Relaxed structures: amorphous Fe77P16Hf7

A learned potential made each cell by melting and quenching, and DFT then relaxed it at 0 K.

A cell of the glass, with its volume free (77 Fe, 7 Hf and 16 P atoms), relaxed in r2SCAN:
100
Lattice="10.7802 0 0 0 10.7802 0 0 0 10.7802" pbc="T T T"
Fe 2.225 7.437 0.011
Fe 6.381 0.549 0.174
Fe 4.801 4.361 0.167
Fe 8.338 9.323 0.32
Fe 3.964 10.041 0.297
Fe 9.089 4.224 0.534
Fe 0.168 5.934 0.539
Fe 1.468 9.574 0.928
Fe 6.938 3.198 0.952
Fe 8.977 1.363 1.132
Fe 5.985 8.815 1.098
Fe 4.445 1.806 1.247
Fe 1.146 1.079 1.332
Hf 6.805 5.855 1.589
Fe 0.377 3.33 1.718
Fe 3.937 6.03 1.74
Fe 8.968 7.392 1.685
Fe 2.939 3.623 2.041
P 7.436 10.491 2.037
Fe 3.191 8.518 2.168
Fe 9.892 9.858 2.158
Fe 0.621 7.716 2.278
P 2.969 0.064 2.418
Fe 1.683 5.623 2.443
Fe 6.476 1.652 2.666
Fe 5.267 3.971 2.731
Fe 9.927 5.416 2.671
Fe 5.13 10.366 2.731
Fe 8.777 3.195 2.855
P 5.103 7.724 2.892
P 10.589 1.452 3.235
Fe 2.091 1.871 3.524
Fe 8.439 0.745 3.793
Hf 7.335 8.656 3.776
Fe 4.42 2.157 4.007
P 9.798 7.973 3.989
Hf 1.106 9.775 4.022
Fe 0.7 3.704 4.09
Fe 7.982 6.062 4.146
Fe 5.546 5.919 4.206
Fe 2.66 7.297 4.179
Fe 3.125 4.709 4.268
Fe 0.292 6.104 4.646
Hf 6.901 3.162 4.895
P 9.348 4.455 4.859
Fe 3.451 0.14 4.957
Fe 6.096 0.303 4.972
Fe 4.765 8.779 4.977
Fe 9.591 2.263 5.211
Fe 0.882 1.271 5.548
Fe 9.405 9.91 5.485
Fe 2.636 2.743 5.904
P 6.427 7.375 5.861
P 8.016 0.943 6.092
Fe 4.677 4.083 6.062
Fe 4.135 6.441 6.101
Fe 8.77 7.306 6.098
P 1.873 6.488 6.198
Fe 0.275 8.025 6.189
Fe 2.72 8.834 6.445
Fe 4.793 1.736 6.509
Fe 0.223 3.828 6.535
Fe 6.849 5.29 6.577
Fe 7.095 9.484 6.603
P 0.608 10.101 6.801
Fe 4.792 10.256 7.03
Fe 8.42 3.462 7.131
Fe 2.647 4.78 7.345
Fe 2.526 0.646 7.375
Fe 5.027 8.016 7.643
Hf 10.024 1.276 7.835
P 8.816 5.762 7.845
Fe 6.127 3.295 7.9
Fe 6.776 0.881 7.965
Fe 7.07 7.155 8.178
Fe 2.935 7.156 8.332
Fe 1.411 2.944 8.383
Fe 3.798 3.023 8.442
Fe 4.887 5.445 8.383
Hf 9.273 8.827 8.351
Hf 0.531 6.262 8.553
Fe 1.224 9.115 8.825
Fe 9.773 4.015 8.938
P 3.529 9.404 8.87
Fe 4.458 0.763 9.14
Fe 6.196 9.49 9.244
Fe 7.171 4.85 9.514
P 8.348 0.211 9.577
Fe 1.984 0.52 9.747
Fe 8.024 2.485 9.658
P 5.644 2.508 9.979
Fe 2.824 5.163 9.981
Fe 8.935 6.531 10.058
Fe 10.625 2.118 10.315
P 0.815 4.118 10.319
Fe 4.689 7.245 10.277
P 7.033 7.54 10.369
Fe 10.463 10.54 10.401
Fe 2.561 2.661 10.624
Fe 10.579 8.184 10.675

A cell of the glass, with its volume free (77 Fe, 7 Hf and 16 P atoms), relaxed in r2SCAN:
100
Lattice="10.8021 0 0 0 10.8021 0 0 0 10.8021" pbc="T T T"
Fe 7.871 2.06 0.134
Fe 0.624 3.767 0.197
Fe 6.673 5.992 0.2
Fe 9.051 6.938 0.225
Fe 6.642 8.854 0.163
Fe 4.512 4.798 0.371
Fe 0.646 7.927 0.523
Fe 2.879 3.092 0.776
Fe 5.219 1.974 0.895
P 9.619 0.639 0.966
Fe 9.143 9.137 1.014
Fe 2.172 5.594 1.105
Fe 2.523 9.558 1.071
Fe 1.026 1.457 1.201
Hf 4.336 7.557 1.349
Fe 4.836 10.3 1.268
Fe 10.598 5.453 1.669
Hf 7.278 0.128 1.798
Fe 6.96 3.563 1.787
Fe 9.537 2.958 1.904
Fe 8.185 5.585 2.145
Fe 0.479 9.912 2.174
P 5.753 5.576 2.265
Fe 3.171 1.161 2.374
Fe 7.25 7.87 2.367
Fe 9.927 7.483 2.629
Fe 1.708 7.594 2.629
Fe 1.23 3.335 2.728
Fe 4.576 3.282 2.827
Fe 3.622 5.516 3.135
Fe 9.748 0.69 3.177
P 5.351 9.15 3.237
Fe 3.011 9.683 3.405
P 1.352 5.505 3.534
Fe 5.378 0.676 3.57
Fe 9.026 9.208 3.819
Fe 1.287 0.855 3.976
Fe 9.504 4.687 3.951
Fe 8.055 2.607 4.111
Fe 6.741 4.666 4.123
Fe 5.468 6.993 4.217
P 7.71 0.306 4.293
P 10.469 2.53 4.408
Fe 0.595 9.179 4.359
Fe 8.194 6.901 4.508
Fe 2.815 3.696 4.589
P 5.361 2.728 4.843
Fe 10.756 6.862 4.852
Fe 3.585 1.165 5.01
Fe 6.913 8.958 5.118
Hf 2.666 7.185 5.216
Fe 4.428 9.55 5.372
Fe 0.579 4.569 5.578
Fe 4.51 5.018 5.686
Hf 9.854 0.153 5.891
Fe 2.147 10.29 5.903
P 6.676 5.783 6.088
Fe 9.242 3.088 6.341
Hf 6.303 0.757 6.449
Hf 1.439 2.123 6.438
Fe 6.742 3.592 6.365
Fe 9.174 5.5 6.39
Fe 9.516 8.104 6.465
Fe 5.076 7.461 6.62
P 0.83 8.643 6.606
Fe 4.146 2.761 6.844
Fe 2.455 4.412 7.107
P 7.978 9.66 7.093
Fe 7.4 7.455 7.221
Fe 0.862 6.354 7.476
P 4.796 9.639 7.557
P 3.363 6.35 7.711
Fe 3.389 0.615 7.827
Fe 2.842 8.575 7.753
P 10.245 1.63 7.965
P 6 2.605 8.228
Fe 0.963 10.658 8.164
Fe 10.642 4.114 8.31
Fe 5.03 4.849 8.312
Fe 7.644 4.823 8.277
Fe 8.208 2.482 8.565
Fe 9.374 6.503 8.589
Fe 6.531 9.293 8.694
Fe 0.173 8.311 8.922
Fe 1.655 2.258 9.264
Fe 5.11 7.098 9.296
Fe 4.048 2.764 9.421
P 7.481 7.413 9.444
Hf 8.717 10.563 9.403
Fe 2.455 4.698 9.488
P 2.125 9.375 9.706
Fe 5.95 0.669 9.806
Fe 2.655 7.129 9.933
Fe 4.353 9.395 9.881
Fe 0.376 5.919 10.02
Fe 10.144 2.068 10.135
Fe 6.407 3.646 10.143
Fe 3.189 0.761 10.537
Fe 8.954 4.412 10.531
Fe 0.393 10.433 10.507

A cell of the glass, with its volume free (77 Fe, 7 Hf and 16 P atoms), relaxed in r2SCAN:
100
Lattice="10.759 0 0 0 10.759 0 0 0 10.759" pbc="T T T"
Fe 7.352 5.487 0.045
Hf 1.674 7.695 0.016
Fe 7.758 7.957 0.003
P 3.664 0.078 0.23
P 10.16 9.071 0.421
Fe 0.78 5.099 0.647
Fe 2.929 2.25 0.847
Fe 5.328 1.632 0.917
Fe 0.605 2.773 0.883
Fe 4.684 4.405 0.937
Fe 9.109 3.933 1.207
Fe 9.609 7.015 1.327
Hf 1.066 0.076 1.391
Fe 3.933 8.942 1.387
Hf 8.325 10.322 1.578
Fe 3.242 6.464 1.811
P 6.208 8.797 1.821
Fe 7.536 2.048 1.906
Fe 5.879 6.517 1.915
Fe 2.436 4.207 2.219
Fe 6.619 4.153 2.161
P 0.838 6.628 2.417
Fe 3.466 0.317 2.532
P 8.077 5.842 2.489
Fe 9.919 1.972 2.609
Fe 2.121 8.544 2.912
Fe 10.344 8.847 2.889
Fe 4.281 2.689 2.978
Fe 0.217 4.337 3.118
Fe 1.706 2.025 3.272
Hf 5.891 0.191 3.389
Fe 4.409 5.065 3.457
Fe 7.6 7.921 3.484
Fe 8.576 3.9 3.829
Hf 4.625 8.013 3.904
P 6.338 2.804 4.031
Fe 9.777 6.433 3.955
Fe 2.361 6.224 4.113
P 8.48 9.997 4.109
Fe 10.598 0.207 4.19
Fe 8.15 1.412 4.311
Fe 6.517 5.503 4.387
Fe 2.299 10.334 4.453
Fe 0.855 7.897 4.932
Fe 10.559 2.729 4.973
Fe 2.464 3.886 4.96
Fe 3.786 1.58 5.099
P 0.002 5.014 5.383
Fe 9.284 8.437 5.414
P 4.473 10.205 5.511
Fe 4.827 3.759 5.601
Fe 6.749 9.587 5.587
P 1.519 1.442 5.691
P 6.531 7.379 5.697
Fe 4.194 6.12 5.796
Fe 8.358 5.931 5.869
Fe 7.211 3.562 6.037
Fe 2.961 8.326 6.04
Fe 6.289 1.203 6.21
Fe 0.679 9.912 6.21
P 8.862 2.01 6.272
Fe 1.879 6.108 6.487
Fe 8.615 10.599 6.599
Fe 10.303 6.811 6.945
Fe 1.031 3.836 7.099
Fe 9.411 4.03 7.055
Fe 6.105 5.694 7.191
Fe 5.076 8.737 7.182
Fe 2.713 10.621 7.237
Fe 2.992 2.311 7.384
Fe 7.94 8.072 7.472
Fe 3.388 4.613 7.742
P 9.992 9.218 7.657
Fe 5.511 3.179 7.806
Fe 1.398 8.141 7.901
Hf 0.022 1.345 7.961
Fe 7.83 1.796 8.318
Fe 6.911 10.024 8.3
P 7.466 4.102 8.424
Fe 3.55 6.922 8.4
Fe 8.361 6.066 8.583
Hf 4.935 0.8 8.702
Fe 1.003 5.742 8.821
Fe 6.118 7.572 8.972
Fe 3.378 9.223 9.221
Fe 9.936 7.786 9.318
Fe 1.492 3.302 9.399
Fe 5.361 5.168 9.387
Fe 0.762 9.919 9.417
Fe 2.241 0.998 9.478
Fe 9.64 3.716 9.481
Fe 8.978 10.245 9.464
Fe 4.011 3.059 9.661
P 7.162 0.79 10.32
Fe 2.926 5.196 10.257
P 9.785 5.795 10.286
Fe 6.69 3.09 10.366
Fe 5.809 9.618 10.453
Fe 9.342 1.675 10.728
Fe 4.596 7.112 10.686

A cell of the glass, with its volume free (77 Fe, 7 Hf and 16 P atoms), relaxed in r2SCAN:
100
Lattice="10.7948 0 0 0 10.7948 0 0 0 10.7948" pbc="T T T"
Hf 9.489 8.307 0.277
Fe 5.398 8.346 0.35
Fe 0.293 3.857 0.585
Fe 2.364 5.154 0.574
P 3.31 10.078 0.685
Fe 1.324 1.142 0.808
Fe 3.898 1.387 0.835
Fe 6.507 1.463 0.897
Fe 1.292 9.421 0.926
Fe 4.764 3.757 1.083
Fe 7.321 7.001 1.342
P 10.278 10.695 1.42
Fe 8.667 2.78 1.625
Fe 0.869 6.747 1.593
Fe 7.062 4.501 1.816
Fe 5.211 10.245 1.903
Fe 7.788 9.921 1.974
Fe 2.531 2.897 2.091
Fe 5.187 6.117 2.144
Hf 3.121 7.929 2.196
Hf 9.528 5.476 2.427
P 1.124 4.655 2.728
Fe 2.665 0.206 2.931
P 8.614 7.869 2.905
Fe 4.679 1.772 3.034
P 6.826 2.449 2.98
Hf 0.139 2.048 3.123
Fe 6.195 8.302 3.085
Hf 0.19 8.952 3.245
Fe 3.293 4.849 3.265
Fe 8.462 1.065 3.517
Fe 5.53 4.198 3.653
Fe 6.285 0.128 4.04
Fe 7.173 6.163 4.035
P 4.415 9.383 3.998
Fe 1.295 6.526 4.246
Fe 8.253 3.802 4.284
Fe 3.045 2.363 4.525
Fe 8.233 9.275 4.59
Hf 4.479 6.7 4.812
P 9.918 10.777 4.79
Fe 10.587 4.467 4.876
Fe 2.45 8.824 4.934
Fe 9.398 6.856 4.982
Fe 1.362 0.189 5.13
Fe 6.183 2.274 5.278
Fe 3.806 0.229 5.519
P 1.126 2.56 5.538
P 4.279 3.996 5.519
Fe 9.535 2.123 5.676
Fe 6.104 9.064 5.7
Fe 2.13 4.735 5.893
Fe 0.255 8.309 5.918
Fe 6.365 4.724 5.978
Fe 8.694 5.082 6.41
P 2.283 7.015 6.392
Fe 7.817 0.258 6.472
Fe 6.534 7.005 6.841
Fe 8.452 8.429 6.81
Fe 10.127 10.243 6.98
Fe 5.61 0.88 7.076
Fe 0.214 5.97 7.065
Fe 4.099 8.335 7.061
Fe 7.846 2.901 7.174
Fe 0.074 3.42 7.238
Fe 4.18 5.53 7.268
Fe 0.975 1.054 7.405
Hf 3.14 2.479 7.528
Fe 1.776 9.495 7.518
Fe 5.632 3.288 7.835
P 3.809 10.55 7.866
Fe 6.123 9.4 8.214
Fe 8.974 6.65 8.326
Fe 9.376 1.402 8.355
Fe 6.938 5.219 8.425
Fe 10.731 8.191 8.376
Fe 2.43 6.735 8.728
Fe 9.48 4.326 8.789
Fe 1.588 4.489 8.8
Fe 5.09 7.036 8.842
Fe 8.586 9.762 8.817
Fe 7.019 1.061 9.037
Fe 0.614 2.249 9.434
Fe 4.262 4.597 9.456
Fe 3.448 8.808 9.499
Fe 0.121 10.403 9.503
Fe 2.435 0.406 9.594
Fe 7.279 7.636 9.589
P 4.985 2.347 9.823
Fe 4.951 0.01 9.945
Fe 0.082 5.976 9.971
Fe 7.059 3.366 10.085
P 1.209 7.897 10.271
P 9.342 2.788 10.351
Fe 2.666 2.977 10.369
P 7.005 9.893 10.541
Fe 8.519 5.467 10.661
Fe 6.043 5.682 10.678
Fe 8.722 0.628 10.794
P 3.94 6.601 10.75
